Relaxed surfaces of NbBi2NaO6 (Pa-3)

Miller indices refer to the conventional cell with roughly a = 8.6 Å. A slab's termination, or an adsorbate's site, needn't be the most stable one. Unless it was free, the lattice is the bulk crystal's, which may come from another functional.

A (100) slab (16 Bi, 8 Na, 8 Nb and 48 O atoms), relaxed in r2SCAN with the first 40 atoms held:
80
Lattice="8.5803 0 0 0 8.5803 0 0 0 31.5645" pbc="T T F"
O 8.251 0.333 11.7
O 4.619 4.623 11.7
Bi 2.537 1.753 11.884
Bi 1.753 6.043 11.884
O 1.937 0.329 13.304
O 3.957 2.353 13.308
O 2.353 4.619 13.304
O 0.333 6.643 13.308
Nb 0 0 13.637
Na 4.29 0 13.637
Na 0 4.29 13.637
Nb 4.29 4.29 13.637
O 8.247 1.937 13.966
O 6.227 3.961 13.971
O 4.623 6.227 13.966
O 6.643 8.251 13.971
Bi 6.828 2.537 15.39
Bi 6.043 6.828 15.39
O 3.961 3.957 15.574
O 0.329 8.247 15.574
O 8.251 3.957 15.99
O 4.619 8.247 15.99
Bi 2.537 2.537 16.175
Bi 1.753 6.828 16.175
O 3.957 1.937 17.598
O 1.937 3.961 17.594
O 0.333 6.227 17.598
O 2.353 8.251 17.594
Na 0 0 17.927
Nb 4.29 0 17.927
Nb 0 4.29 17.927
Na 4.29 4.29 17.927
O 6.227 0.329 18.261
O 8.247 2.353 18.256
O 6.643 4.619 18.261
O 4.623 6.643 18.256
Bi 6.828 1.753 19.68
Bi 6.043 6.043 19.68
O 3.961 0.333 19.864
O 0.329 4.623 19.864
O 8.543 3.902 7.557
O 4.327 8.192 7.557
Bi 1.599 2.514 8.121
Bi 2.691 6.804 8.121
O 3.9 2.18 8.859
O 0.39 6.471 8.859
O 2.057 4.287 9.108
O 2.233 8.577 9.108
Nb 4.39 0.465 9.215
Nb 8.48 4.755 9.215
Na 4.333 4.217 9.399
Na 8.537 8.507 9.399
O 6.293 0.58 9.618
O 6.578 4.871 9.618
O 0.093 2.364 9.702
O 4.197 6.654 9.702
Bi 7.103 1.94 11.047
Bi 5.768 6.23 11.047
O 4.024 0.452 11.214
O 0.266 4.742 11.214
O 8.315 0.452 20.351
O 4.556 4.742 20.351
Bi 2.812 1.94 20.518
Bi 1.478 6.23 20.518
O 2.003 0.58 21.947
O 4.383 2.364 21.863
O 2.287 4.871 21.947
O 8.488 6.654 21.863
Na 0.043 4.217 22.165
Na 4.247 8.507 22.165
Nb 0.1 0.465 22.349
Nb 4.19 4.755 22.349
O 6.347 4.287 22.457
O 6.524 8.577 22.457
O 8.191 2.18 22.706
O 4.68 6.471 22.706
Bi 5.889 2.514 23.444
Bi 6.981 6.804 23.444
O 4.253 3.902 24.007
O 0.037 8.192 24.007

A (111) slab (24 Bi, 12 Na, 12 Nb and 72 O atoms), relaxed in r2SCAN with the first 44 atoms held:
120
Lattice="12.1344 0 0 6.0672 10.5087 0 0 0 29.6815" pbc="T T F"
Na 0 0 12.364
Na 6.067 0 12.364
Na 3.034 5.254 12.364
Na 9.101 5.254 12.364
O 11 4.161 13.34
O 15.165 7.446 13.34
O 10.238 9.41 13.34
Bi 8.546 1.431 13.376
Bi 3.034 2.392 13.376
Bi 6.622 6.685 13.376
O 6.536 1.92 13.725
O 4.462 3.889 13.725
O 13.737 3.887 13.72
O 7.204 4.7 13.725
O 8.632 7.177 13.72
O 14.034 9.953 13.72
O 12.137 1.651 14.105
O 7.495 9.681 14.105
O 16.77 9.686 14.105
Bi 12.134 7.006 14.282
Nb 6.067 3.503 14.841
Nb 12.134 3.503 14.841
Nb 9.101 8.757 14.841
Nb 15.168 8.757 14.841
Bi 0 0 15.4
O 12.131 5.355 15.577
O 10.706 7.834 15.577
O 13.566 7.829 15.577
O 4.93 2.306 15.957
O 7.673 3.117 15.957
O 10.532 3.119 15.962
O 5.599 5.086 15.957
O 16.302 7.562 15.962
O 9.569 10.337 15.962
Bi 5.512 0.32 16.306
O 13.268 2.845 16.341
Bi 9.101 4.614 16.306
Bi 3.588 5.575 16.306
O 7.964 8.104 16.341
O 15.171 10.068 16.341
Na 3.034 1.751 17.318
Na 9.101 1.751 17.318
Na 6.067 7.006 17.318
Na 12.134 7.006 17.318
Na 12.383 3.461 7.664
Na 15.519 8.698 7.73
O 3.687 0.219 8.235
O 10.42 2.802 8.334
O 10.958 7.071 8.381
O 5.301 7.877 8.463
O 2.053 2.631 8.69
O 9.027 0.168 8.753
O 13.6 8.193 8.763
Bi 9.389 5.852 8.954
O 6.335 5.149 9.081
O 12.855 5.151 9.101
O 7.581 2.335 9.161
O 8.064 7.427 9.242
O 4.739 2.749 9.343
Bi 7.022 0.157 9.443
Bi 6.329 10.177 9.357
Nb 3.35 1.349 9.51
Bi 2.746 4.449 9.527
Nb 9.589 1.872 9.603
Nb 12.431 7.089 9.632
Nb 6.188 6.949 9.78
Bi 6.345 3.547 10.403
O 1.896 0.321 10.52
O 11.115 1.015 10.467
O 10.667 5.815 10.765
O 11.776 8.509 10.825
O 4.499 6.456 10.898
O 6.042 8.773 10.854
O 4.463 0.516 10.979
O 9.532 3.237 11.037
O 13.81 6.538 11.037
O 8.008 0.793 11.298
O 2.817 3.191 11.332
Bi 11.559 3.929 11.318
Bi 15.322 8.028 11.33
Bi 9.704 9.075 11.303
O 7.179 6.211 11.46
O 8.929 3.869 18.218
O 4.771 0.478 18.345
Bi 8.565 8.285 18.335
Bi 12.683 3.154 18.389
O 3.97 6.311 18.367
Bi 15.245 9.457 18.406
O 2.671 3.43 18.647
O 6.551 8.854 18.56
O 7.57 0.416 18.684
O 7.968 6.331 18.79
O 10.35 0.714 18.926
O 1.073 1.116 18.857
Bi 6.519 3.081 19.007
O 10.798 5.993 18.97
O 12.619 8.308 19.301
O 5.044 4.34 19.812
Nb 9.175 5.06 19.942
O 13.376 5.141 19.921
Nb 6.254 10.285 20.005
Bi 5.2 6.909 20.109
Nb 12.493 10.114 20.101
Bi 3.648 1.013 20.222
Nb 3.114 4.539 20.239
O 16.854 8.986 20.348
O 5.778 1.66 20.522
O 10.434 3.621 20.468
Bi 12.017 6.612 20.533
O 7.647 3.954 20.578
Bi 9.747 1.67 20.805
O 7.77 9.754 20.869
O 10.737 9.788 20.963
O 15.695 6.17 21.177
O 11.628 0.991 21.329
O 9.444 6.26 21.301
O 13.689 10.016 21.366
O 3.195 3.226 21.485
Na 5.625 3.467 21.934
Na 9.202 8.401 21.916

A (201) slab (24 Bi, 12 Na, 12 Nb and 72 O atoms), relaxed in r2SCAN with the first 44 atoms held:
120
Lattice="8.5803 0 0 0 19.1861 0 0 0 25.9807" pbc="T T F"
O 0.333 2.252 10.871
Bi 6.828 16.835 10.896
Bi 2.537 6.189 11.247
O 4.623 1.585 11.273
O 4.623 11.551 11.459
O 2.353 13.285 11.586
Bi 2.537 16.484 11.598
O 3.961 18.022 11.696
O 1.937 4.281 11.88
Nb 0 3.837 12.031
Na 4.29 3.837 12.031
O 0.329 9.025 11.994
Na 0 13.43 12.031
Nb 4.29 13.43 12.031
O 8.251 17.836 12.068
O 6.643 3.394 12.182
O 4.619 8.839 12.366
Bi 6.043 10.377 12.464
O 6.227 13.575 12.476
O 3.957 15.31 12.603
Bi 6.043 1.486 12.815
O 3.957 6.089 12.789
O 8.247 5.423 13.192
Bi 1.753 10.026 13.166
O 8.247 15.388 13.378
Bi 1.753 1.135 13.517
O 1.937 17.122 13.504
O 0.329 2.673 13.615
O 2.353 8.118 13.799
Na 0 7.674 13.95
Nb 4.29 7.674 13.95
O 3.961 12.862 13.913
Nb 0 17.268 13.95
Na 4.29 17.268 13.95
O 4.619 2.487 13.987
O 6.227 7.231 14.101
O 8.251 12.676 14.285
Bi 6.828 14.214 14.383
O 6.643 17.413 14.395
O 0.333 19.147 14.522
Bi 6.828 5.323 14.734
O 0.333 9.926 14.708
O 4.623 9.26 15.11
Bi 2.537 13.863 15.084
O 7.331 15.348 7.199
O 4.877 4.379 7.28
O 1.564 16.696 7.253
Bi 2.5 18.771 7.489
O 3.35 13.557 7.741
O 2.251 5.676 7.785
O 8.141 3.474 7.933
Bi 2.522 9.313 7.92
Na 0.02 5.933 7.978
Nb 0.182 15.742 8.125
Nb 3.985 5.837 8.197
O 4.195 7.697 8.242
Na 3.548 15.677 8.184
O 1.021 0.741 8.389
O 0.541 10.422 8.412
Bi 4.999 12.667 8.407
O 3.838 10.843 8.494
O 3.924 1.029 8.664
Bi 6.222 3.659 8.774
O 6.315 5.779 8.832
Bi 1.245 2.781 8.977
O 0.65 14.291 9.24
O 3.258 17.806 9.211
O 8.278 7.782 9.435
O 8.273 17.019 9.444
Bi 1.825 12.519 9.604
O 2.118 9.06 9.948
O 3.948 5.205 10.021
O 6.21 18.695 10.021
Na 4.466 9.401 10.127
Nb 0.084 9.676 10.085
Nb 4.419 0.037 10.151
Na 8.481 0.079 10.18
O 4.676 13.933 10.159
O 8.319 5.033 10.482
Bi 6.992 6.707 10.602
O 6.712 9.717 10.572
O 0.358 11.449 10.886
O 4.648 0.063 15.095
O 2.422 1.795 15.409
Bi 2.702 4.805 15.378
O 4.028 6.479 15.499
Na 4.191 11.433 15.801
Nb 0.128 11.475 15.83
O 0.386 16.764 15.821
Nb 4.374 1.835 15.896
Na 0.176 2.11 15.853
O 6.409 2.452 16.033
O 8.238 6.307 15.96
O 1.92 12.003 15.96
Bi 6.115 18.179 16.377
O 3.987 3.729 16.546
O 3.983 13.679 16.536
O 4.94 16.407 16.741
O 7.548 12.892 16.77
Bi 5.535 8.731 17.004
O 2.025 5.732 17.149
Bi 1.931 7.853 17.207
O 8.214 10.482 17.317
O 8.128 0.669 17.486
O 4.832 1.09 17.568
O 5.312 10.771 17.592
Bi 0.709 18.03 17.574
O 8.485 3.814 17.738
Nb 8.275 5.674 17.784
Na 7.838 15.021 17.797
Nb 4.472 14.956 17.856
Na 4.31 5.579 18.003
O 3.851 8.037 18.047
Bi 6.812 2.198 18.06
O 6.541 5.835 18.196
O 7.64 17.14 18.24
Bi 6.79 11.926 18.491
O 0.587 7.133 18.7
O 5.854 14.001 18.728
O 3.041 15.35 18.782

A (210) slab (24 Bi, 12 Na, 12 Nb and 72 O atoms), relaxed in r2SCAN with the first 48 atoms held:
120
Lattice="8.5803 0 0 0 19.1861 0 0 0 26.3613" pbc="T T F"
Bi 6.043 1.486 11.247
Bi 6.828 11.079 11.247
O 3.961 6.091 11.277
O 0.329 15.684 11.277
O 8.251 5.719 11.463
O 4.619 15.312 11.463
Bi 1.753 0.784 11.598
Bi 2.537 10.377 11.598
O 3.957 8.835 11.698
O 0.333 18.428 11.698
O 6.643 3.392 11.886
O 6.227 12.985 11.886
Nb 0 3.837 12.031
Na 4.29 3.837 12.031
Na 0 13.43 12.031
Nb 4.29 13.43 12.031
O 1.937 4.283 12.176
O 2.353 13.876 12.176
O 8.247 8.433 12.364
O 4.623 18.026 12.364
Bi 6.828 6.891 12.464
Bi 6.043 16.484 12.464
O 0.329 1.956 12.599
O 3.961 11.549 12.599
O 4.619 1.583 12.785
Bi 2.537 6.189 12.815
O 8.251 11.177 12.785
Bi 1.753 15.782 12.815
O 2.353 0.151 13.506
O 1.937 9.744 13.506
Na 0 0 13.95
Nb 4.29 0 13.95
O 8.247 4.409 13.911
Nb 0 9.593 13.95
Na 4.29 9.593 13.95
O 4.623 14.002 13.911
O 3.957 5.184 13.989
O 0.333 14.777 13.989
O 6.643 9.442 14.393
O 6.227 19.035 14.393
Bi 6.828 3.404 15.084
O 0.329 8.01 15.114
Bi 6.043 12.997 15.084
O 3.961 17.603 15.114
O 4.619 7.637 15.3
O 8.251 17.231 15.3
Bi 2.537 2.702 15.435
Bi 1.753 12.296 15.435
O 4.392 0.973 7.045
O 7.956 10.989 7.049
Bi 6.604 17.976 7.601
O 5.258 3.64 7.653
Na 5.698 10.985 7.658
O 2.407 11.923 7.683
Bi 2.868 18.42 7.685
O 5.47 13.372 7.796
O 2.298 3.315 7.874
Bi 2.449 8.957 7.932
O 0.118 13.617 7.948
O 8.134 5.401 8.114
Nb 3.938 2.365 8.16
Nb 0.493 11.728 8.188
O 7.657 16.291 8.31
Bi 3.464 13.644 8.413
O 4.673 17.575 8.391
Na 0.516 1.694 8.516
O 4.952 6.506 8.631
O 2.6 0.829 8.926
O 4.264 9.321 8.922
Bi 6.271 4.902 9.042
Bi 7.042 14.289 9.018
O 7.872 18.923 8.966
Bi 1.34 4.871 9.086
O 1.037 9.959 9.086
O 2.359 7.496 9.423
O 1.737 17.375 9.358
O 8.087 12.083 9.907
O 4.616 2.417 9.976
O 0.275 3.323 10.093
Nb 4.372 7.639 10.082
Na 0.058 7.958 10.089
O 3.965 12.724 10.156
Nb 8.572 17.294 10.177
Na 3.897 17.146 10.403
O 6.256 7.666 10.602
O 6.672 17.124 10.592
O 4.074 1.227 15.489
O 0.441 10.651 15.522
O 6.65 14.885 15.532
Na 0.241 5.664 15.57
O 6.372 5.332 15.858
Nb 4.15 5.814 16.011
Nb 8.569 15.398 15.983
O 0.136 3.437 16.164
O 2.335 6.349 16.223
Bi 6.114 8.637 16.278
O 0.214 13.336 16.262
O 1.933 15.516 16.31
Bi 6.547 18.042 16.29
O 3.87 3.966 16.489
O 4.666 10.19 16.482
Bi 2.83 17.39 16.888
Bi 1.234 7.994 16.983
O 7.699 0.459 17.126
O 5.153 13.031 17.059
O 1.867 1.831 17.222
O 6.594 3.064 17.398
O 2.366 11.99 17.503
Nb 8.525 2.097 17.646
O 8.306 6.74 17.596
Na 4.558 2.027 17.666
O 4.904 6.32 17.68
Nb 4.202 11.551 17.734
O 8.073 15.625 17.725
Na 5.818 15.106 17.799
O 4.473 16.842 17.858
Bi 6.759 5.19 18.048
Na 1.151 13.947 18.275
O 8.549 2.601 19.312
O 4.613 11.214 19.383
